Relaxed point defects in ScZrMoW2C5 (Pmn21)

Each is one defect in a periodic cell, named by the atoms that it adds and removes. Nearby atoms may have rearranged, and its site needn't be the most stable one. Unless it was free, the lattice is the bulk crystal's, which may come from another functional.

Cu in place of one Sc atom (C40CuMo8Sc7W16Zr8), relaxed in r2SCAN:
80
Lattice="0 -13.5321 0 -6.1451 13.5321 5.3172 -6.1451 13.5321 -5.3172" pbc="T T T"
Zr -6.142 10.87 -5.314
C -6.142 1.25 -3.602
W -6.142 5.379 -3.548
W -6.142 8.176 -3.543
C -6.142 12.283 -3.536
Sc -4.605 -2.675 -2.657
Zr -4.625 2.677 -2.706
Sc -7.679 10.858 -2.657
Zr -7.659 16.209 -2.706
C -3.071 -6.762 -1.773
C -3.07 -4.124 -1.776
Mo -6.142 -0.004 -1.765
Mo -3.08 -0.01 -1.778
C -6.142 4.119 -1.776
C -3.066 4.12 -1.759
C -9.213 6.77 -1.773
C -6.142 6.771 -1.772
C -9.214 9.408 -1.776
C -6.142 9.408 -1.775
Mo -9.204 13.522 -1.778
C -9.218 17.652 -1.759
W -1.532 -8.165 -0.877
W -1.531 -5.368 -0.889
C -4.608 -1.254 -0.892
C -1.539 -1.256 -0.895
C -1.502 1.235 -0.858
C -4.6 1.26 -0.889
W -7.679 5.356 -0.882
W -4.605 5.356 -0.882
W -7.677 8.16 -0.891
W -4.607 8.16 -0.89
C -10.745 12.276 -0.895
C -7.676 12.278 -0.892
C -10.782 14.767 -0.858
C -7.684 14.792 -0.889
W -10.752 18.899 -0.877
W -10.753 21.696 -0.889
Zr -3.07 -2.668 0.003
Sc -6.142 2.675 0.001
Sc -3.033 2.676 0.003
Zr -9.214 10.864 0.003
Zr -6.142 10.867 0.002
Cu -12.287 16.194 0
Sc -9.251 16.208 0.003
C -1.509 -9.386 0.867
C -1.532 -6.76 0.886
C -1.534 -4.118 0.895
Mo -4.604 0.017 0.889
Mo -1.538 0.008 0.889
C -7.684 4.125 0.892
C -4.6 4.125 0.892
C -7.677 6.765 0.889
C -4.607 6.765 0.889
C -7.678 9.409 0.894
C -4.606 9.41 0.894
Mo -10.745 13.539 0.889
Mo -7.68 13.549 0.889
C -10.775 17.679 0.868
C -10.752 20.304 0.886
C -10.75 22.946 0.895
W -3.071 -5.358 1.778
C -3.069 -1.256 1.778
C -6.142 1.269 1.781
C -3.068 1.27 1.763
W -6.142 5.366 1.765
W -3.073 5.369 1.772
W -9.213 8.174 1.778
W -6.142 8.171 1.778
C -9.215 12.276 1.778
C -6.142 12.278 1.778
C -9.216 14.802 1.763
W -9.211 18.901 1.772
Sc -4.606 -2.675 2.661
Zr -4.626 2.667 2.714
Sc -7.678 10.857 2.661
Zr -7.659 16.199 2.714
C -6.142 6.77 3.547
C -6.142 9.409 3.541
Mo -6.142 13.517 3.537
C -6.142 4.141 3.593

Cu in place of one Zr atom (C40CuMo8Sc8W16Zr7), relaxed in r2SCAN:
80
Lattice="0 -13.5321 0 -6.1451 13.5321 5.3172 -6.1451 13.5321 -5.3172" pbc="T T T"
Sc -6.142 2.671 -5.315
Cu -6.142 10.859 -5.306
W -6.142 5.371 -3.552
C -6.142 12.308 -3.596
C -6.142 1.258 -3.547
W -6.142 8.172 -3.541
Sc -4.635 -2.674 -2.703
Zr -4.605 2.672 -2.657
Sc -7.65 10.858 -2.703
Zr -7.679 16.204 -2.657
C -3.071 -6.765 -1.771
C -3.063 -4.12 -1.774
Mo -3.077 -0.007 -1.778
C -6.142 4.126 -1.764
C -3.07 4.127 -1.764
C -9.213 6.767 -1.771
C -6.142 6.767 -1.77
C -9.221 9.412 -1.774
C -6.142 9.415 -1.785
Mo -9.208 13.525 -1.778
Mo -6.142 13.513 -1.763
C -9.214 17.659 -1.764
W -1.531 -8.168 -0.879
W -1.527 -5.367 -0.883
C -4.597 -1.267 -0.896
C -1.487 -1.238 -0.864
C -4.607 1.249 -0.881
C -1.538 1.254 -0.886
W -7.678 5.367 -0.882
W -4.607 5.367 -0.882
W -7.681 8.17 -0.889
W -4.603 8.17 -0.889
C -10.798 12.295 -0.864
C -7.687 12.266 -0.896
C -10.746 14.786 -0.886
C -7.677 14.781 -0.881
W -10.753 18.896 -0.879
W -10.756 21.697 -0.883
Zr -2.995 -2.664 0.002
Sc -6.142 2.675 0
Sc -3.07 2.677 0.001
Zr -9.288 10.869 0.002
Zr -6.142 10.866 0.002
Sc -9.214 16.209 0.001
C -1.536 -9.407 0.884
C -1.53 -6.769 0.889
C -1.5 -4.142 0.873
Mo -4.603 0.004 0.886
Mo -1.535 0.01 0.888
C -7.677 4.13 0.883
C -4.607 4.13 0.883
C -7.679 6.77 0.891
C -4.605 6.77 0.891
C -7.685 9.414 0.899
C -4.599 9.414 0.899
Mo -10.749 13.542 0.888
Mo -7.681 13.536 0.886
C -10.748 17.657 0.884
C -10.754 20.295 0.888
C -10.784 22.923 0.873
W -3.069 -5.351 1.782
C -3.065 -1.259 1.777
C -6.142 1.262 1.763
C -3.069 1.264 1.766
W -6.142 5.376 1.77
W -3.071 5.374 1.771
W -9.215 8.181 1.781
W -6.142 8.188 1.776
C -9.219 12.273 1.777
C -6.142 12.269 1.791
C -9.215 14.796 1.766
W -9.213 18.906 1.771
Sc -4.636 -2.671 2.709
Zr -4.607 2.671 2.661
Sc -7.649 10.861 2.708
Zr -7.677 16.204 2.661
C -6.142 6.767 3.55
Mo -6.142 13.523 3.537
C -6.142 4.126 3.552
C -6.142 9.383 3.578

Cu in place of one W atom (C40CuMo8Sc8W15Zr8), relaxed in r2SCAN:
80
Lattice="0 -13.5321 0 -6.1451 13.5321 5.3172 -6.1451 13.5321 -5.3172" pbc="T T T"
Sc -6.145 2.694 -5.313
W -6.145 5.502 -3.552
C -6.145 1.265 -3.549
Cu -6.145 8.36 -3.522
C -6.145 12.256 -3.534
Sc -4.609 -2.702 -2.657
Zr -4.609 2.691 -2.661
Sc -7.681 10.83 -2.657
Zr -7.681 16.223 -2.661
C -3.074 -4.134 -1.781
Mo -3.073 -0.009 -1.772
C -6.145 4.146 -1.778
C -3.071 4.109 -1.764
C -9.199 6.779 -1.787
C -3.091 6.779 -1.787
C -9.216 9.398 -1.781
Mo -9.218 13.523 -1.772
Mo -6.145 13.522 -1.777
C -9.219 17.641 -1.764
C -6.145 6.687 -1.661
C -6.145 9.379 -1.707
W -1.548 -8.175 -0.896
W -1.565 -5.363 -0.89
C -4.609 -1.26 -0.897
C -1.531 -1.263 -0.89
C -4.607 1.255 -0.885
C -1.534 1.253 -0.875
W -7.672 5.358 -0.878
W -4.618 5.358 -0.878
W -7.663 8.155 -0.868
W -4.627 8.155 -0.868
C -10.759 12.269 -0.89
C -7.681 12.272 -0.897
C -10.757 14.785 -0.875
C -7.683 14.787 -0.885
W -10.742 18.889 -0.896
W -10.726 21.701 -0.89
Zr -3.082 -2.625 0
Sc -6.145 2.675 0
Sc -3.069 2.679 0.001
Zr -9.208 10.907 0
Zr -6.145 10.883 0.024
Sc -9.221 16.211 0.001
C -1.648 -6.846 0.815
C -10.642 20.218 0.815
C -1.529 -9.381 0.882
C -1.586 -4.152 0.863
Mo -4.606 0.009 0.887
Mo -1.531 0.003 0.893
C -7.679 4.112 0.882
C -4.611 4.112 0.882
C -7.665 6.746 0.889
C -4.625 6.746 0.889
C -7.687 9.411 0.893
C -4.603 9.411 0.893
Mo -10.76 13.535 0.893
Mo -7.684 13.541 0.887
C -10.761 17.683 0.882
C -10.705 22.912 0.863
W -3.082 -5.358 1.748
W -9.208 8.174 1.748
C -3.067 -1.262 1.785
C -6.145 1.251 1.766
C -3.066 1.257 1.767
W -6.145 5.361 1.783
W -3.085 5.369 1.762
W -6.145 8.158 1.772
C -9.223 12.27 1.785
C -6.145 12.274 1.779
C -9.224 14.789 1.767
W -9.205 18.901 1.762
Sc -4.606 -2.67 2.664
Zr -4.609 2.67 2.661
Sc -7.684 10.862 2.664
Zr -7.682 16.202 2.661
C -6.145 6.789 3.54
C -6.145 4.107 3.557
C -6.145 9.402 3.557
Mo -6.145 13.519 3.553
Zr -6.145 10.842 5.312

Cu in place of one Mo atom (C40CuMo7Sc8W16Zr8), relaxed in r2SCAN:
80
Lattice="0 -13.5321 0 -6.1451 13.5321 5.3172 -6.1451 13.5321 -5.3172" pbc="T T T"
C -6.142 1.212 -3.584
C -6.142 12.331 -3.591
W -6.142 5.366 -3.543
W -6.142 8.18 -3.535
Sc -4.609 -2.659 -2.654
Zr -4.603 2.674 -2.656
Sc -7.675 10.873 -2.654
Zr -7.68 16.206 -2.656
C -3.073 -6.764 -1.77
C -3.076 -4.114 -1.777
Cu -6.142 -0.006 -1.771
Mo -3.033 -0.005 -1.765
C -6.142 4.109 -1.762
C -3.075 4.117 -1.76
C -9.211 6.768 -1.77
C -6.142 6.77 -1.775
C -9.208 9.418 -1.777
C -6.142 9.43 -1.78
Mo -9.252 13.527 -1.766
C -9.209 17.649 -1.76
W -1.535 -8.17 -0.877
W -1.536 -5.37 -0.887
C -1.532 -1.284 -0.893
C -4.573 -1.209 -0.871
C -4.572 1.204 -0.862
C -1.532 1.281 -0.88
W -7.676 5.358 -0.882
W -4.608 5.358 -0.882
W -7.676 8.168 -0.893
W -4.608 8.168 -0.893
C -10.753 12.248 -0.894
C -7.71 12.324 -0.872
C -7.711 14.735 -0.862
C -10.753 14.813 -0.88
W -10.749 18.894 -0.877
W -10.748 21.695 -0.887
Zr -3.058 -2.714 0.006
Sc -6.142 2.669 0.006
Sc -3.056 2.712 0.008
Zr -9.226 10.819 0.006
Zr -6.142 10.861 0.011
Sc -9.228 16.244 0.008
C -1.535 -9.418 0.882
C -1.532 -6.764 0.892
C -1.538 -4.111 0.897
Mo -4.595 0.006 0.914
Mo -1.549 0.011 0.855
C -7.676 4.116 0.878
C -4.608 4.116 0.878
C -7.676 6.767 0.885
C -4.607 6.767 0.885
C -7.676 9.418 0.894
C -4.608 9.418 0.894
Mo -10.735 13.544 0.855
Mo -7.689 13.538 0.915
C -10.749 17.646 0.882
C -10.752 20.3 0.891
C -10.746 22.953 0.897
W -3.069 -5.359 1.78
C -3.067 -1.265 1.783
C -6.142 1.27 1.763
C -3.068 1.271 1.773
W -6.142 5.372 1.766
W -3.067 5.37 1.773
W -9.215 8.173 1.78
W -6.142 8.177 1.772
C -9.218 12.268 1.783
C -6.142 12.27 1.771
C -9.216 14.804 1.773
W -9.217 18.902 1.773
Sc -4.6 -2.698 2.657
Zr -4.605 2.705 2.659
Sc -7.684 10.834 2.656
Zr -7.679 16.238 2.659
C -6.142 6.768 3.545
C -6.142 9.412 3.549
Mo -6.142 13.527 3.539
C -6.142 4.124 3.559
Sc -6.142 2.701 5.302
Zr -6.142 10.838 5.295

Cu in place of one C atom (C39CuMo8Sc8W16Zr8), relaxed in r2SCAN:
80
Lattice="0 -13.5321 0 -6.1451 13.5321 5.3172 -6.1451 13.5321 -5.3172" pbc="T T T"
Sc -6.145 2.685 -5.311
C -6.145 1.141 -3.545
W -6.145 5.369 -3.547
W -6.145 8.159 -3.54
Cu -6.145 12.319 -3.487
Zr -4.618 2.684 -2.661
Zr -7.672 16.217 -2.661
Sc -4.519 -2.83 -2.608
Sc -7.771 10.702 -2.608
C -3.055 -4.144 -1.769
Mo -3.118 -0.018 -1.804
C -6.145 4.124 -1.764
C -3.083 4.122 -1.772
C -6.145 6.763 -1.774
C -3.075 6.762 -1.772
C -9.235 9.388 -1.769
C -6.145 9.399 -1.77
Mo -9.172 13.514 -1.804
C -9.207 17.654 -1.772
C -9.216 20.294 -1.772
Mo -6.145 0.116 -1.569
W -1.536 -8.178 -0.881
W -1.537 -5.389 -0.889
C -4.616 -1.265 -0.887
C -1.55 -1.267 -0.906
C -1.576 1.289 -0.899
W -7.681 5.362 -0.886
W -4.61 5.362 -0.886
W -7.681 8.152 -0.887
W -4.609 8.152 -0.887
C -10.74 12.265 -0.906
C -7.674 12.267 -0.887
C -10.714 14.822 -0.899
W -10.754 18.887 -0.881
W -10.753 21.675 -0.889
C -4.615 1.315 -0.846
C -7.676 14.847 -0.846
Zr -3.054 -2.671 0.015
Sc -6.145 2.728 0.02
Sc -3.079 2.728 0
Zr -9.236 10.861 0.015
Zr -6.145 10.862 -0.016
Sc -9.212 16.26 0
Mo -1.668 0.1 0.786
Mo -10.623 13.632 0.786
C -1.531 -9.41 0.881
C -1.536 -6.771 0.887
C -1.542 -4.141 0.888
Mo -4.611 0.012 0.912
C -7.681 4.135 0.884
C -4.609 4.135 0.884
C -7.679 6.764 0.886
C -4.611 6.764 0.886
C -7.679 9.413 0.888
C -4.611 9.413 0.888
Mo -7.679 13.544 0.912
C -10.759 17.655 0.881
C -10.754 20.293 0.887
C -10.749 22.923 0.888
W -3.081 -5.373 1.77
C -3.061 -1.264 1.769
C -6.145 1.265 1.794
C -3.087 1.306 1.751
W -6.145 5.371 1.774
W -3.069 5.368 1.77
W -9.21 8.159 1.77
W -6.145 8.167 1.763
C -9.229 12.269 1.769
C -6.145 12.276 1.79
C -9.203 14.838 1.751
W -9.222 18.901 1.77
Sc -4.613 -2.679 2.632
Sc -7.678 10.853 2.632
Zr -4.61 2.696 2.656
Zr -7.68 16.228 2.656
C -6.145 6.759 3.548
C -6.145 9.39 3.512
C -6.145 4.119 3.561
Mo -6.145 13.506 3.565
Zr -6.145 10.711 5.207
